Relaxed surfaces of IrSiV6 (Pm-3)

Miller indices refer to the conventional cell with roughly a = 4.7 Å. A slab's termination, or an adsorbate's site, needn't be the most stable one. Unless it was free, the lattice is the bulk crystal's, which may come from another functional.

A (100) slab (3 Ir, 3 Si and 18 V atoms), relaxed in r2SCAN with the first 8 atoms held:
24
Lattice="4.7196 0 0 0 4.7196 0 0 0 27.5431" pbc="T T F"
V 1.184 0 12
V 3.535 0 12
Si 2.36 2.36 12
V 0 2.36 13.175
Ir 0 0 14.359
V 2.36 1.184 14.359
V 2.36 3.535 14.359
V 0 2.36 15.544
Si 2.36 2.36 7.301
V 1.266 0 7.425
V 3.454 0 7.425
V 0 2.36 8.267
Ir 0 0 9.636
V 2.36 1.19 9.676
V 2.36 3.53 9.676
V 0 2.36 10.779
V 1.186 0 16.73
V 3.534 0 16.73
Si 2.36 2.36 16.702
V 0 2.36 17.924
V 2.36 1.213 18.982
V 2.36 3.507 18.982
Ir 0 0 19.173
V 0 2.36 20.146

A (100) slab (6 Ir, 6 Si and 36 V atoms), relaxed in r2SCAN with the first 18 atoms held:
48
Lattice="4.7196 0 0 0 9.4392 0 0 0 28.7188" pbc="T T F"
V 2.36 0 12
V 2.36 4.72 12
V 0 1.184 13.175
Si 2.36 2.36 13.175
V 0 3.535 13.175
V 0 5.904 13.175
Si 2.36 7.079 13.175
V 0 8.255 13.175
V 2.36 0 14.351
V 2.36 4.72 14.351
Ir 0 0 15.535
V 1.184 2.36 15.535
V 3.535 2.36 15.535
Ir 0 4.72 15.535
V 1.184 7.079 15.535
V 3.535 7.079 15.535
V 2.36 0 16.719
V 2.36 4.72 16.719
V 2.36 0 7.462
Si 2.36 2.368 8.435
Si 2.36 7.071 8.435
V 0 1.165 8.552
V 0 3.483 8.578
V 0 5.956 8.578
V 0 8.274 8.552
V 2.36 4.72 9.468
V 2.36 0 9.627
Ir 0 0 10.844
V 1.181 2.372 10.83
V 3.539 2.372 10.83
Ir 0 4.72 10.814
V 1.181 7.067 10.83
V 3.539 7.067 10.83
V 0 1.194 17.897
Si 2.36 2.343 17.867
V 0 3.525 17.889
V 0 5.914 17.889
Si 2.36 7.096 17.867
V 0 8.246 17.897
V 2.36 4.72 19.062
V 2.36 0 19.199
V 1.205 2.413 20.124
V 3.515 2.413 20.124
V 1.205 7.026 20.124
V 3.515 7.026 20.124
Ir 0 0 20.192
Ir 0 4.72 20.35
V 2.36 4.72 21.323

A (210) slab (10 Ir, 10 Si and 60 V atoms), relaxed in r2SCAN:
80
Lattice="4.7196 0 0 0 21.1067 0 0 0 25.1133" pbc="T T F"
Ir 0 21.007 7.46
V 0 4.193 7.975
V 0 14.723 8.012
V 2.36 0.457 8.347
Si 2.36 3.175 8.327
Si 2.36 13.71 8.295
V 2.36 5.726 8.379
V 2.36 16.295 8.388
V 1.263 8.471 8.513
V 3.457 8.471 8.513
V 2.36 10.978 8.456
V 1.231 19.006 8.504
V 3.489 19.006 8.504
V 0 2.189 8.875
V 0 12.762 8.887
Ir 0 6.35 9.274
Ir 0 16.893 9.298
V 0 0.017 9.934
V 0 10.545 9.851
V 2.36 1.565 10.399
V 2.36 6.844 10.449
V 2.36 12.111 10.405
V 2.36 17.402 10.445
V 1.193 4.236 10.452
V 3.526 4.236 10.452
Si 2.36 9.512 10.528
V 1.191 14.782 10.46
V 3.528 14.782 10.46
Si 2.36 20.066 10.514
V 0 8.429 10.987
V 0 19.001 10.987
Ir 0 2.123 11.483
Ir 0 12.653 11.478
V 0 6.311 12.007
V 0 16.863 12.017
V 2.36 2.653 12.501
V 2.36 13.204 12.5
V 1.176 0.001 12.551
V 3.543 0.001 12.551
Si 2.36 5.277 12.557
V 2.36 7.9 12.613
V 1.176 10.553 12.562
V 3.543 10.553 12.562
Si 2.36 15.83 12.557
V 2.36 18.456 12.614
V 0 4.243 13.106
V 0 14.797 13.096
Ir 0 8.431 13.63
Ir 0 19.007 13.635
V 0 2.124 14.127
V 0 12.659 14.126
Si 2.36 1.042 14.585
Si 2.36 11.594 14.6
V 2.36 3.709 14.665
V 1.193 6.317 14.661
V 3.526 6.317 14.661
V 2.36 8.989 14.714
V 2.36 14.258 14.668
V 1.191 16.878 14.653
V 3.528 16.878 14.653
V 2.36 19.549 14.708
V 0 10.537 15.18
V 0 0.009 15.263
Ir 0 4.203 15.84
Ir 0 14.767 15.816
V 0 8.365 16.239
V 0 18.898 16.227
V 1.263 2.082 16.6
V 3.457 2.082 16.6
V 1.231 12.654 16.609
V 3.489 12.654 16.609
V 2.36 4.827 16.734
V 2.36 15.365 16.725
V 2.36 20.682 16.657
Si 2.36 7.378 16.786
V 2.36 10.097 16.767
Si 2.36 17.95 16.818
V 0 6.361 17.138
V 0 16.937 17.101
Ir 0 10.653 17.654

A (110) slab (8 Ir, 8 Si and 48 V atoms), relaxed in r2SCAN:
64
Lattice="4.7196 0 0 0 13.349 0 0 0 27.909" pbc="T T F"
V 1.298 11.69 7.503
V 3.421 11.69 7.503
V 2.36 2.367 8.233
V 2.36 9.126 8.175
V 0 0.806 8.267
V 0 7.569 8.279
Ir 0 3.269 8.906
Ir 0 9.987 8.861
Si 2.36 6.713 8.951
Si 2.36 13.34 9.084
V 2.36 4.129 9.728
V 0 5.847 9.728
V 2.36 10.809 9.848
V 0 12.522 9.83
V 1.199 1.66 10.628
V 3.52 1.66 10.628
V 1.195 8.35 10.638
V 3.524 8.35 10.638
V 0 4.194 11.405
V 2.36 5.836 11.4
V 0 10.824 11.462
V 2.36 12.515 11.524
Si 2.36 3.347 12.239
Ir 0 6.672 12.256
Si 2.36 10.011 12.317
Ir 0 13.345 12.317
V 2.36 0.867 13.128
V 0 2.519 13.112
V 2.36 7.517 13.099
V 0 9.184 13.147
V 1.186 5.006 13.912
V 3.533 5.006 13.912
V 1.186 11.68 13.997
V 3.533 11.68 13.997
V 0 0.818 14.797
V 2.36 2.471 14.781
V 0 7.502 14.762
V 2.36 9.169 14.81
Ir 0 3.341 15.592
Si 2.36 6.675 15.592
Ir 0 10.014 15.653
Si 2.36 13.34 15.67
V 2.36 4.171 16.385
V 0 5.862 16.447
V 2.36 10.85 16.509
V 0 12.492 16.504
V 1.199 1.678 17.281
V 3.52 1.678 17.281
V 1.195 8.336 17.271
V 3.524 8.336 17.271
V 0 4.164 18.08
V 2.36 5.877 18.061
V 0 10.839 18.181
V 2.36 12.557 18.181
Si 2.36 3.346 18.826
Ir 0 0.069 19.003
Ir 0 6.699 19.048
Si 2.36 9.974 18.958
V 0 2.531 19.642
V 0 9.117 19.63
V 2.36 0.971 19.676
V 2.36 7.56 19.735
V 1.298 4.997 20.406
V 3.421 4.997 20.406

A (211) slab (6 Ir, 6 Si and 36 V atoms), relaxed in r2SCAN:
48
Lattice="6.6745 0 0 0 8.1746 0 0 0 25.1607" pbc="T T F"
V 2.385 3.5 7.502
V 4.355 7.615 7.569
V 1.563 0.614 7.767
Ir 6.645 2.675 7.797
V 4.968 4.657 7.815
Si 0.056 6.72 7.799
V 4.078 2.16 8.308
V 2.568 6.15 8.279
V 5.874 0.698 9.151
V 0.894 4.761 9.207
V 5.03 6.097 9.638
Ir 3.322 0.015 9.696
V 1.72 2.052 9.672
Si 3.35 4.116 9.744
V 5.818 3.414 10.174
V 0.824 7.483 10.165
V 4.174 2.051 11.136
V 2.511 6.135 11.118
Si 6.662 1.352 11.61
V 1.651 3.391 11.636
Ir 6.671 5.444 11.61
V 5.001 7.49 11.592
V 2.494 0.684 12.103
V 4.161 4.775 12.112
V 5.851 3.399 13.048
V 0.843 7.49 13.058
V 1.686 4.783 13.525
V 5.011 0.684 13.568
Ir 3.341 2.731 13.551
Si 3.35 6.822 13.551
V 0.827 2.04 14.043
V 5.838 6.123 14.025
V 2.513 0.692 14.996
V 4.193 4.761 14.987
Si 6.661 4.059 15.417
V 4.982 2.077 15.522
V 1.617 6.123 15.488
Ir 0.015 8.159 15.465
V 2.443 3.413 15.953
V 4.138 7.476 16.01
V 0.769 2.024 16.881
V 5.933 6.015 16.853
V 5.044 3.517 17.346
Si 3.281 1.454 17.361
Ir 3.367 5.499 17.364
V 1.775 7.56 17.394
V 5.657 0.559 17.592
V 0.952 4.675 17.659

A (201) slab (10 Ir, 10 Si and 60 V atoms), relaxed in r2SCAN:
80
Lattice="4.7196 0 0 0 21.1067 0 0 0 25.1133" pbc="T T F"
Si 2.36 1.114 7.488
V 2.36 17.855 7.95
V 2.36 7.364 7.956
V 0 0.423 8.205
Ir 0 8.457 8.289
V 0 10.998 8.32
Ir 0 18.963 8.31
V 0 5.872 8.431
V 1.072 13.737 8.443
V 3.647 13.737 8.443
V 0 16.385 8.422
V 1.185 3.137 8.457
V 3.534 3.137 8.457
V 2.36 9.424 8.927
V 2.36 20.029 8.856
Si 2.36 5.285 9.429
Si 2.36 15.805 9.436
V 2.36 11.559 9.8
V 2.36 1.024 9.992
Ir 0 2.089 10.445
V 0 4.787 10.437
V 0 10.054 10.431
Ir 0 12.645 10.449
V 1.204 17.92 10.426
V 3.515 17.92 10.426
V 0 20.602 10.424
V 1.199 7.391 10.452
V 3.521 7.391 10.452
V 0 15.351 10.457
V 2.36 3.177 10.996
V 2.36 13.695 10.976
Si 2.36 9.503 11.487
Si 2.36 20.027 11.494
V 2.36 15.825 12.04
V 2.36 5.273 12.057
V 1.184 11.616 12.546
V 3.535 11.616 12.546
V 1.184 1.048 12.568
V 3.535 1.048 12.568
V 0 3.705 12.553
Ir 0 6.332 12.557
V 0 8.959 12.56
V 0 14.253 12.555
Ir 0 16.885 12.557
V 0 19.517 12.559
V 2.36 7.391 13.057
V 2.36 17.946 13.073
Si 2.36 3.161 13.626
Si 2.36 13.744 13.62
V 2.36 9.487 14.117
V 2.36 20.076 14.137
Ir 0 0.019 14.664
V 0 2.61 14.683
V 1.199 5.273 14.661
V 3.521 5.273 14.661
V 0 7.877 14.676
Ir 0 10.575 14.668
V 0 13.168 14.689
V 1.204 15.851 14.687
V 3.515 15.851 14.687
V 0 18.42 14.656
V 2.36 11.64 15.121
V 2.36 1.105 15.314
Si 2.36 7.379 15.684
Si 2.36 17.966 15.677
V 2.36 3.24 16.187
V 2.36 13.742 16.258
V 0 6.792 16.682
V 1.185 9.527 16.656
V 3.534 9.527 16.656
V 0 17.385 16.692
V 1.072 20.034 16.671
V 3.647 20.034 16.671
V 0 1.666 16.793
Ir 0 4.207 16.824
Ir 0 14.807 16.803
V 0 12.241 16.908
V 2.36 5.3 17.158
V 2.36 15.915 17.164
Si 2.36 11.55 17.625

A (111) slab (4 Ir, 4 Si and 24 V atoms), relaxed in r2SCAN with the first 12 atoms held:
32
Lattice="6.6745 0 0 3.3373 5.7803 0 0 0 24.7758" pbc="T T F"
V 2.506 0.48 10.689
V 5.006 1.93 10.689
V 2.5 3.37 10.689
Ir 0 0 11.367
V 7.512 2.41 12.046
V 5.006 3.85 12.046
V 7.506 5.3 12.046
Si 3.337 1.927 12.73
V 1.669 0.003 13.413
V 5.837 1.443 13.413
V 2.506 4.334 13.413
Ir 6.675 3.854 14.092
Si 0 0 7.438
V 5.714 2.369 8.075
V 8.44 3.764 8.075
V 5.869 5.427 8.075
Ir 3.337 1.927 8.691
V 7.45 1.484 9.305
V 4.235 4.367 9.305
V 8.339 5.71 9.305
Si 6.675 3.854 10.007
V 4.192 0.469 14.796
V 1.647 1.915 14.796
V 4.172 3.396 14.796
Si 0 0 15.374
V 5.893 2.328 16.124
V 8.386 3.939 16.124
V 5.744 5.293 16.124
Ir 3.337 1.927 16.847
V 5.099 0.192 17.326
V 0.954 1.268 17.326
V 3.959 4.32 17.326

A (321) slab (9 Ir, 9 Si and 54 V atoms), relaxed in r2SCAN:
72
Lattice="8.1746 0 0 2.7249 10.1955 0 0 0 25.2884" pbc="T T F"
V 3.376 8.076 7.408
V 4.796 5.616 7.561
Ir 5.45 9.536 7.731
Si 9.451 9.469 7.656
V 7.59 1.655 7.827
V 8.941 6.977 7.775
V 4.731 0.998 7.961
V 3.448 3.412 8.03
V 8.799 4.205 8.51
V 2.146 1.732 8.619
Ir 2.698 5.802 8.727
V 6.076 3.226 8.843
Si 6.885 5.829 8.924
V 7.483 8.368 8.873
V 4.796 7.44 9.148
V 3.393 10.021 9.127
V 6.091 0.544 9.797
V 10.219 8.196 9.808
Ir 8.168 2.202 10.121
V 4.803 4.716 10.094
V 6.16 9.853 10.134
Si 4.107 2.19 10.178
V 2.043 3.835 10.414
V 8.873 6.37 10.456
V 7.507 4.562 11.068
V 6.132 7.103 11.089
V 3.385 6.185 11.348
V 2.039 1.109 11.379
Si 4.075 8.744 11.383
Ir 8.179 8.736 11.384
V 7.492 0.185 11.687
V 6.133 2.731 11.68
V 4.778 0.922 12.356
V 3.392 3.488 12.361
V 8.849 2.565 12.634
Si 1.362 5.098 12.644
Ir 5.45 5.098 12.644
V 2.05 7.631 12.654
V 7.507 6.708 12.927
V 6.122 9.273 12.933
V 4.767 7.465 13.608
V 3.407 10.01 13.602
Ir 2.72 1.46 13.904
Si 6.824 1.451 13.906
V 7.515 4.011 13.941
V 8.861 9.087 13.909
V 4.767 3.093 14.199
V 3.392 5.633 14.22
V 2.027 3.826 14.832
V 8.856 6.36 14.874
Si 6.793 8.005 15.11
V 4.739 0.342 15.154
V 6.097 5.48 15.195
Ir 2.731 7.993 15.167
V 0.681 2 15.48
V 4.808 9.651 15.491
V 6.103 2.756 16.14
V 7.507 0.174 16.161
V 3.416 1.828 16.415
Si 4.015 4.366 16.365
V 4.824 6.97 16.445
Ir 8.202 4.393 16.562
V 8.753 8.464 16.67
V 2.1 5.991 16.778
V 7.451 6.784 17.258
V 6.169 9.198 17.327
V 1.958 3.218 17.514
V 3.31 8.54 17.461
Si 1.449 0.727 17.632
Ir 5.449 0.659 17.557
V 6.103 4.58 17.727
V 7.523 2.12 17.88
